Relaxed point defects in Y3BiS6 (P21/m)

Each is one defect in a periodic cell, named by the atoms that it adds and removes. Nearby atoms may have rearranged, and its site needn't be the most stable one. Unless it was free, the lattice is the bulk crystal's, which may come from another functional.

V in place of one Bi atom (Bi5S36VY18, atomic moments summing to 1.8 μB), relaxed in HSE06:
60
Lattice="-11.1569 0 0.0016 3.6921 0 -10.7334 0 -12.0394 0" pbc="T T T"
S 2.3 -4.998 -10.074
S 2.315 -9.031 -10.044
S 2.296 -0.963 -10.042
Y -0.408 -5.032 -9.888
S -3.141 -8.957 -9.79
Y -0.414 -9.027 -9.824
S -3.127 -5.004 -9.796
S -3.153 -1.073 -9.797
Y -0.441 -1 -9.801
Y -7.255 -11.028 -8.955
Y -7.332 -6.996 -8.959
Y -7.337 -2.986 -8.955
S -0.684 -7.026 -8.016
S -0.679 -3.037 -8.011
S -0.905 -11.031 -7.936
S -5.873 -8.97 -7.75
S -5.884 -1.017 -7.754
S -5.885 -4.988 -7.749
Bi -3.422 -7.244 -7.454
Bi -3.39 -3.04 -7.469
V -3.094 -11.138 -6.784
S -8.655 -11.007 -6.612
S -8.67 -6.99 -6.592
S -8.69 -3.003 -6.597
S -2.342 -5.015 -5.799
S -2.314 -0.983 -5.765
S -2.371 -9.102 -5.732
Y -7.377 -8.991 -5.417
Y -0.077 -7.002 -5.355
Y -7.372 -4.988 -5.391
Y -7.385 -1 -5.448
Y -0.026 -11.037 -5.323
Y -0.09 -3.024 -5.336
S -4.997 -11.055 -5.086
S -5.072 -7.058 -5.019
S -5.09 -2.999 -5.013
S 1.219 -8.998 -4.151
S 1.213 -5.012 -4.154
S 1.217 -1.02 -4.141
Bi -3.925 -5.054 -3.549
Bi -4.117 -9.077 -3.384
Bi -4.229 -1.092 -3.257
S -1.549 -11.006 -2.993
S -1.577 -6.991 -3.017
S -1.578 -3.025 -2.999
S -6.759 -5.017 -2.757
S -6.832 -0.96 -2.753
S -6.784 -9.094 -2.746
Y -0.153 -9.016 -1.79
Y -0.125 -5.004 -1.791
Y -0.179 -0.989 -1.793
S -4.329 -7.054 -0.952
Y -7.046 -7.007 -0.953
S -4.348 -2.949 -0.982
S -4.36 -11.054 -0.931
Y -7.081 -3.032 -0.928
Y -7.08 -11.036 -0.793
S -9.782 -11.03 -0.703
S -9.774 -7.013 -0.687
S -9.792 -2.984 -0.69

V in place of one Bi atom (Bi5S36VY18, charge -1, atomic moments summing to 2.6 μB), relaxed in HSE06:
60
Lattice="-11.1569 0 0.0016 3.6921 0 -10.7334 0 -12.0394 0" pbc="T T T"
S 2.296 -5.007 -10.068
S 2.313 -9.045 -10.049
S 2.311 -0.974 -10.05
Y -0.424 -5.027 -9.893
Y -0.419 -9.051 -9.822
S -3.141 -8.98 -9.787
S -3.135 -5.021 -9.815
S -3.14 -1.06 -9.791
Y -0.423 -0.996 -9.828
Y -7.256 -11.032 -8.939
Y -7.34 -7.01 -8.948
Y -7.334 -3.002 -8.944
S -0.79 -11.047 -7.986
S -0.672 -7.02 -8.013
S -0.658 -3.031 -8.013
S -5.926 -5.011 -7.751
S -5.898 -8.979 -7.742
S -5.903 -1.03 -7.745
Bi -3.365 -7.161 -7.409
Bi -3.334 -2.937 -7.395
V -3.097 -11.059 -6.904
S -8.655 -11.021 -6.6
S -8.702 -7.01 -6.589
S -8.7 -2.999 -6.588
S -2.356 -5.015 -5.764
S -2.333 -9.016 -5.722
S -2.32 -1.041 -5.712
Y -0.073 -11.04 -5.366
Y -7.394 -9.002 -5.414
Y -7.402 -5.004 -5.412
Y -7.388 -1.002 -5.417
Y -0.118 -7.021 -5.334
Y -0.116 -3.01 -5.326
S -4.998 -11.051 -5.101
S -5.1 -7.045 -5.017
S -5.104 -3.011 -5.021
S 1.199 -9.024 -4.153
S 1.195 -5.017 -4.152
S 1.204 -1.003 -4.15
Bi -4.03 -5.052 -3.476
Bi -4.112 -9.08 -3.417
Bi -4.108 -1.032 -3.424
S -1.568 -11.03 -3.008
S -1.576 -6.997 -2.972
S -1.571 -3.022 -2.964
S -6.791 -9.083 -2.751
S -6.784 -5.026 -2.766
S -6.79 -0.967 -2.751
Y -0.16 -9.022 -1.79
Y -0.129 -5.011 -1.782
Y -0.157 -0.999 -1.788
S -4.338 -7.049 -0.962
S -4.337 -2.997 -0.962
S -4.349 -11.037 -0.948
Y -7.049 -7.023 -0.922
Y -7.049 -3.018 -0.924
Y -7.06 -11.046 -0.823
S -9.778 -11.029 -0.698
S -9.78 -7.029 -0.682
S -9.779 -2.995 -0.682

V in place of one Bi atom (Bi5S36VY18, charge -2, atomic moments summing to 3.2 μB), relaxed in HSE06:
60
Lattice="-11.1569 0 0.0016 3.6921 0 -10.7334 0 -12.0394 0" pbc="T T T"
S 2.287 -9.046 -10.071
S 2.273 -5.018 -10.078
S 2.294 -0.984 -10.067
S -3.138 -8.995 -9.855
Y -0.449 -5.023 -9.895
S -3.14 -1.041 -9.853
Y -0.446 -9.057 -9.835
S -3.144 -5.022 -9.847
Y -0.44 -0.991 -9.837
Y -7.282 -11.032 -8.941
Y -7.351 -7.022 -8.947
Y -7.349 -3.015 -8.946
S -0.734 -11.042 -7.996
S -0.644 -7.023 -8.028
S -0.641 -3.016 -8.025
S -5.954 -8.994 -7.763
S -5.962 -5.018 -7.762
S -5.951 -1.039 -7.759
Bi -3.273 -7.162 -7.287
Bi -3.272 -2.891 -7.317
V -2.992 -11.048 -6.793
S -8.657 -11.035 -6.588
S -8.725 -7.014 -6.595
S -8.724 -3.007 -6.592
S -2.346 -5 -5.765
S -2.268 -9.003 -5.681
S -2.27 -1.059 -5.681
Y -0.057 -11.045 -5.356
Y -7.394 -9 -5.439
Y -7.416 -5.01 -5.437
Y -7.393 -1.021 -5.432
Y -0.147 -7.032 -5.327
Y -0.142 -3.019 -5.321
S -4.956 -11.037 -5.093
S -5.112 -7.042 -5.007
S -5.117 -2.997 -5.015
S 1.212 -9.021 -4.147
S 1.194 -5.027 -4.146
S 1.213 -1.021 -4.144
Bi -4.114 -9.05 -3.414
Bi -4.103 -5.013 -3.448
Bi -4.118 -0.996 -3.418
S -1.556 -11.039 -2.997
S -1.568 -7.008 -2.948
S -1.566 -3.029 -2.945
S -6.786 -9.071 -2.784
S -6.796 -5.021 -2.789
S -6.786 -0.97 -2.773
Y -0.155 -9.028 -1.791
Y -0.137 -5.017 -1.783
Y -0.155 -1.012 -1.791
S -4.346 -11.044 -0.971
S -4.342 -7.03 -0.983
S -4.34 -3.007 -0.982
Y -7.064 -11.034 -0.858
Y -7.052 -7.029 -0.916
Y -7.052 -3.015 -0.915
S -9.782 -11.04 -0.693
S -9.781 -7.032 -0.68
S -9.778 -3.004 -0.677

F in place of one S atom (Bi6FS35Y18, charge -1), relaxed in r2SCAN:
60
Lattice="-11.1569 0 0.0016 3.6921 0 -10.7334 0 -12.0394 0" pbc="T T T"
S 2.334 -9.057 -10.09
S 2.283 -5.061 -10.135
S 2.307 -0.984 -10.106
S -3.159 -4.937 -9.775
Y -0.44 -4.941 -9.791
Y -0.389 -1.018 -9.766
S -3.1 -0.936 -9.771
S -3.093 -8.982 -9.735
Y -0.367 -8.887 -9.701
Y -7.351 -7.034 -9.014
Y -7.404 -3.054 -9.045
Y -7.368 -11.06 -8.915
S -0.754 -2.965 -7.955
S -0.457 -10.993 -7.916
S -0.714 -6.922 -7.914
S -5.9 -5.031 -7.875
S -5.936 -1.125 -7.947
S -5.903 -9.018 -7.833
Bi -3.363 -11.002 -7.445
Bi -3.612 -3.081 -7.299
Bi -3.572 -6.973 -7.174
F -8.154 -11.078 -6.671
S -8.73 -3.021 -6.685
S -8.656 -7.111 -6.637
S -2.485 -9.087 -5.665
S -2.437 -4.982 -5.679
S -2.455 -0.918 -5.737
S -5.443 -11.182 -5.461
Y -7.371 -5.037 -5.464
Y -7.402 -1.001 -5.536
Y -7.29 -9.086 -5.426
Y -0.099 -2.997 -5.359
Y -0.023 -7.076 -5.336
Y -0.449 -11.027 -5.231
S -5.32 -3.109 -5.091
S -5.268 -6.946 -5.02
S 1.265 -9.211 -4.295
S 1.187 -0.87 -4.329
S 1.24 -5.019 -4.226
Bi -4.256 -0.484 -3.49
Bi -4.25 -4.968 -3.385
Bi -3.943 -9.555 -2.995
S -1.42 -7.058 -2.992
S -1.473 -2.987 -2.984
S -1.481 -11.005 -2.751
S -6.912 -0.872 -2.772
S -6.745 -9.043 -2.731
S -6.888 -4.982 -2.72
Y -0.102 -5.018 -1.853
Y 0.026 -8.987 -1.784
Y -0.028 -1.046 -1.802
Y -7.052 -10.971 -0.858
Y -6.972 -6.986 -0.853
S -4.298 -6.92 -0.855
S -4.311 -2.974 -0.92
Y -6.996 -2.934 -0.893
S -4.314 -10.937 -0.683
S -9.687 -6.993 -0.678
S -9.715 -3.029 -0.709
S -9.735 -11.043 -0.582

F in place of one S atom (Bi6FS35Y18, atomic moments summing to 0.6 μB), loosely relaxed in r2SCAN:
60
Lattice="-11.1569 0 0.0016 3.6921 0 -10.7334 0 -12.0394 0" pbc="T T T"
S 2.288 -8.987 -10.059
S 2.339 -5.018 -10.071
S 2.286 -1.048 -10.062
Y -0.351 -5.026 -9.911
Y -0.405 -9.152 -9.801
S -3.1 -9.059 -9.758
S -3.056 -5.023 -9.793
S -3.107 -0.982 -9.767
Y -0.409 -0.904 -9.801
Y -7.453 -11.039 -8.969
Y -7.288 -6.997 -8.939
Y -7.291 -3.037 -8.94
F -0.397 -11.045 -8.622
S -0.534 -7.046 -8.061
S -0.543 -2.996 -8.058
S -5.939 -9.103 -7.75
S -5.892 -5.015 -7.755
S -5.944 -0.931 -7.745
Bi -3.136 -7.093 -7.328
Bi -3.144 -2.947 -7.321
Bi -3.887 -11.04 -7.186
S -8.861 -11.037 -6.644
S -8.655 -7.024 -6.588
S -8.66 -3.009 -6.589
S -2.243 -9.225 -5.873
S -2.249 -0.835 -5.877
S -2.239 -5.038 -5.778
Y -7.456 -9.067 -5.403
Y -7.35 -5.014 -5.391
Y -7.462 -0.966 -5.402
Y -0.076 -7.03 -5.343
Y -0.077 -3.027 -5.346
Y -0.169 -11.047 -5.234
S -5.083 -7.048 -5.017
S -5.085 -2.991 -5.019
S -5.261 -11.03 -4.945
S 1.207 -9.044 -4.115
S 1.239 -5.027 -4.142
S 1.204 -1.012 -4.115
Bi -4.04 -5.02 -3.528
Bi -4.166 -8.925 -3.255
Bi -4.173 -1.115 -3.256
S -1.567 -7.037 -2.995
S -1.569 -3.02 -2.997
S -1.557 -11.044 -2.904
S -6.829 -9.026 -2.732
S -6.749 -5.019 -2.719
S -6.83 -1.022 -2.734
Y -0.142 -9.033 -1.77
Y -0.122 -5.025 -1.805
Y -0.147 -1.02 -1.773
S -4.376 -11.04 -1.032
S -4.318 -7.128 -0.971
S -4.315 -2.913 -0.962
Y -7.109 -11.036 -0.854
Y -7.059 -7.019 -0.867
Y -7.058 -3.014 -0.861
S -9.757 -7.03 -0.673
S -9.758 -3.019 -0.672
S -9.796 -11.046 -0.631

F in place of one S atom (Bi6FS35Y18, charge +1), loosely relaxed in r2SCAN:
60
Lattice="-11.1569 0 0.0016 3.6921 0 -10.7334 0 -12.0394 0" pbc="T T T"
S 2.34 -5.021 -10.063
S 2.292 -8.989 -10.045
S 2.289 -1.049 -10.043
Y -0.34 -5.023 -9.924
Y -0.395 -9.149 -9.778
S -3.059 -5.023 -9.768
Y -0.4 -0.9 -9.777
S -3.106 -9.032 -9.731
S -3.109 -1.004 -9.731
Y -7.45 -11.04 -8.966
Y -7.297 -6.997 -8.933
Y -7.298 -3.042 -8.935
F -0.404 -11.043 -8.601
S -0.56 -7.027 -8.046
S -0.562 -3.02 -8.046
S -5.875 -5.019 -7.753
S -5.924 -9.105 -7.729
S -5.93 -0.935 -7.729
Bi -3.204 -7.093 -7.45
Bi -3.207 -2.967 -7.438
Bi -3.924 -11.048 -7.166
S -8.852 -11.035 -6.634
S -8.652 -7.026 -6.577
S -8.654 -3.006 -6.577
S -2.26 -9.12 -5.87
S -2.258 -0.925 -5.871
S -2.262 -5.02 -5.78
Y -7.457 -9.066 -5.378
Y -7.343 -5.014 -5.377
Y -7.462 -0.963 -5.379
Y -0.054 -7.031 -5.332
Y -0.054 -3.025 -5.332
Y -0.18 -11.047 -5.248
S -5.067 -7.041 -5.021
S -5.073 -3.003 -5.025
S -5.254 -11.047 -4.918
S 1.197 -9.056 -4.111
S 1.242 -5.027 -4.133
S 1.194 -0.996 -4.111
Bi -4.004 -5.019 -3.529
Bi -4.142 -8.903 -3.234
Bi -4.152 -1.133 -3.237
S -1.579 -7.03 -2.996
S -1.582 -3.018 -2.994
S -1.572 -11.04 -2.923
S -6.827 -9.031 -2.71
S -6.746 -5.017 -2.708
S -6.83 -1.011 -2.71
Y -0.148 -9.032 -1.763
Y -0.121 -5.022 -1.798
Y -0.154 -1.015 -1.763
S -4.379 -11.042 -1.003
S -4.321 -7.133 -0.963
S -4.323 -2.91 -0.959
Y -7.07 -7.017 -0.888
Y -7.069 -3.02 -0.882
Y -7.111 -11.04 -0.842
S -9.763 -7.03 -0.662
S -9.764 -3.015 -0.663
S -9.798 -11.045 -0.63

F in place of one S atom (Bi6FS35Y18, charge +1), relaxed in HSE06:
60
Lattice="-11.1569 0 0.0016 3.6921 0 -10.7334 0 -12.0394 0" pbc="T T T"
S 2.325 -9.036 -10.061
S 2.331 -5.017 -10.064
S 2.325 -0.996 -10.062
Y -0.374 -5.018 -9.877
Y -0.398 -9.061 -9.826
S -3.118 -9.026 -9.752
S -3.106 -5.016 -9.762
S -3.117 -1.006 -9.753
Y -0.397 -0.976 -9.827
Y -7.311 -11.036 -9.017
Y -7.305 -7.024 -8.955
Y -7.306 -3.01 -8.955
S -0.551 -11.037 -7.963
S -0.659 -7.01 -8.015
S -0.657 -3.023 -8.014
S -5.917 -9.082 -7.753
S -5.919 -0.952 -7.754
S -5.897 -5.017 -7.744
Bi -3.31 -6.96 -7.381
Bi -3.307 -3.055 -7.386
Bi -3.492 -11.024 -7.315
S -8.652 -7.071 -6.588
S -8.654 -2.956 -6.588
F -8.048 -11.035 -6.324
S -2.417 -9.017 -5.735
S -2.366 -5.013 -5.741
S -2.418 -1.012 -5.737
Y -7.369 -9.087 -5.41
Y -0.048 -7.059 -5.353
Y -7.405 -5.013 -5.411
Y -0.048 -2.986 -5.352
Y -7.368 -0.939 -5.412
Y -0.433 -11.042 -5.248
S -5.1 -11.039 -4.982
S -5.137 -7.03 -5
S -5.138 -3.011 -5.001
S 1.19 -9.176 -4.273
S 1.19 -0.866 -4.269
S 1.211 -5.023 -4.18
Bi -4.217 -5.027 -3.367
Bi -4.14 -8.985 -3.345
Bi -4.139 -1.071 -3.347
S -1.541 -7.054 -3.019
S -1.544 -2.984 -3.019
S -1.65 -11.038 -2.874
S -6.827 -9.038 -2.735
S -6.837 -5.017 -2.719
S -6.827 -0.994 -2.735
Y -0.119 -9.023 -1.815
Y -0.158 -5.017 -1.821
Y -0.12 -1.016 -1.815
S -4.348 -7.037 -0.978
S -4.349 -2.998 -0.98
Y -7.055 -11.034 -0.857
S -4.362 -11.037 -0.945
Y -7.073 -7.039 -0.872
Y -7.072 -2.993 -0.874
S -9.778 -11.039 -0.663
S -9.778 -7.021 -0.697
S -9.777 -3.016 -0.696

F in place of one S atom (Bi6FS35Y18, atomic moments summing to 0.7 μB), relaxed in HSE06:
60
Lattice="-11.1569 0 0.0016 3.6921 0 -10.7334 0 -12.0394 0" pbc="T T T"
S 2.317 -9.038 -10.097
S 2.297 -5.01 -10.082
S 2.322 -0.998 -10.085
Y -0.395 -5.018 -9.901
Y -0.394 -9.06 -9.827
S -3.105 -9.001 -9.781
S -3.119 -5.016 -9.799
S -3.102 -1.023 -9.762
Y -0.392 -0.967 -9.82
Y -7.314 -11.034 -8.998
Y -7.344 -7.018 -8.966
Y -7.326 -3.014 -8.957
S -0.352 -11.024 -7.977
S -0.662 -6.993 -8.041
S -0.643 -3.036 -8.039
S -5.991 -9.029 -7.769
S -5.925 -5.024 -7.752
S -5.969 -0.988 -7.765
Bi -3.306 -6.929 -7.375
Bi -3.275 -3.03 -7.359
Bi -3.307 -10.968 -7.085
S -8.697 -7.06 -6.597
S -8.686 -2.965 -6.592
F -8.029 -11.039 -6.34
S -2.385 -8.851 -5.71
S -2.371 -5.021 -5.738
S -2.337 -1.239 -5.662
Y -7.402 -9.072 -5.438
Y -0.083 -7.062 -5.359
Y -7.429 -5.015 -5.423
Y -7.383 -0.956 -5.431
Y -0.5 -11.059 -5.281
Y -0.081 -2.987 -5.345
S -5.052 -11.043 -4.97
S -5.18 -7.026 -5.002
S -5.178 -3.017 -5.007
S 1.162 -9.195 -4.301
S 1.175 -0.859 -4.283
S 1.199 -5.031 -4.174
Bi -4.231 -5.041 -3.385
Bi -4.174 -8.98 -3.313
Bi -4.151 -1.109 -3.335
S -1.529 -7.051 -2.99
S -1.518 -3.011 -2.96
S -1.669 -11.049 -2.883
S -6.842 -9.06 -2.751
S -6.849 -5.014 -2.735
S -6.832 -0.978 -2.745
Y -0.117 -9.039 -1.832
Y -0.137 -5.032 -1.807
Y -0.111 -1.013 -1.82
S -4.372 -11.03 -0.958
S -4.347 -7.038 -1.008
S -4.345 -2.987 -0.995
Y -7.074 -7.035 -0.88
Y -7.07 -2.987 -0.876
Y -7.059 -11.035 -0.815
S -9.773 -11.039 -0.659
S -9.771 -7.047 -0.696
S -9.768 -3.01 -0.693

F in place of one S atom (Bi6FS35Y18, charge -1), relaxed in HSE06:
60
Lattice="-11.1569 0 0.0016 3.6921 0 -10.7334 0 -12.0394 0" pbc="T T T"
S 2.342 -9.065 -10.088
S 2.29 -5.067 -10.145
S 2.311 -0.98 -10.106
S -3.151 -4.933 -9.779
Y -0.441 -4.94 -9.786
Y -0.398 -1.024 -9.763
S -3.098 -0.936 -9.778
S -3.094 -8.973 -9.74
Y -0.377 -8.874 -9.693
Y -7.343 -7.034 -9.009
Y -7.4 -3.058 -9.045
Y -7.345 -11.064 -8.919
S -0.522 -10.992 -7.926
S -0.734 -6.918 -7.899
S -5.897 -5.028 -7.873
S -0.769 -2.965 -7.945
S -5.942 -1.135 -7.94
S -5.905 -9.018 -7.82
Bi -3.349 -10.997 -7.435
Bi -3.595 -3.084 -7.292
Bi -3.562 -6.966 -7.161
F -8.132 -11.085 -6.671
S -8.717 -3.022 -6.682
S -8.641 -7.114 -6.631
S -2.47 -0.911 -5.757
S -2.507 -9.09 -5.669
S -2.459 -4.977 -5.694
S -5.429 -11.185 -5.466
Y -7.36 -5.036 -5.476
Y -7.391 -1.003 -5.541
Y -7.279 -9.088 -5.427
Y -0.078 -3.001 -5.357
Y -0.004 -7.081 -5.333
Y -0.461 -11.03 -5.228
S -5.311 -3.116 -5.091
S -5.262 -6.93 -5.019
S 1.265 -9.22 -4.301
S 1.184 -0.866 -4.333
S 1.253 -5.023 -4.234
Bi -4.281 -0.471 -3.502
Bi -4.292 -4.969 -3.399
Bi -3.959 -9.571 -2.955
S -1.399 -7.06 -3.007
S -1.449 -2.993 -3.005
S -1.488 -11.003 -2.756
S -6.899 -0.858 -2.775
S -6.724 -9.052 -2.729
S -6.891 -4.978 -2.726
Y -0.1 -5.018 -1.865
Y 0.02 -8.989 -1.787
Y -0.038 -1.051 -1.805
S -4.325 -2.974 -0.905
Y -6.997 -2.93 -0.888
Y -7.047 -10.967 -0.848
Y -6.975 -6.983 -0.848
S -4.311 -6.917 -0.845
S -4.313 -10.927 -0.666
S -9.695 -6.992 -0.676
S -9.723 -3.028 -0.706
S -9.738 -11.049 -0.591
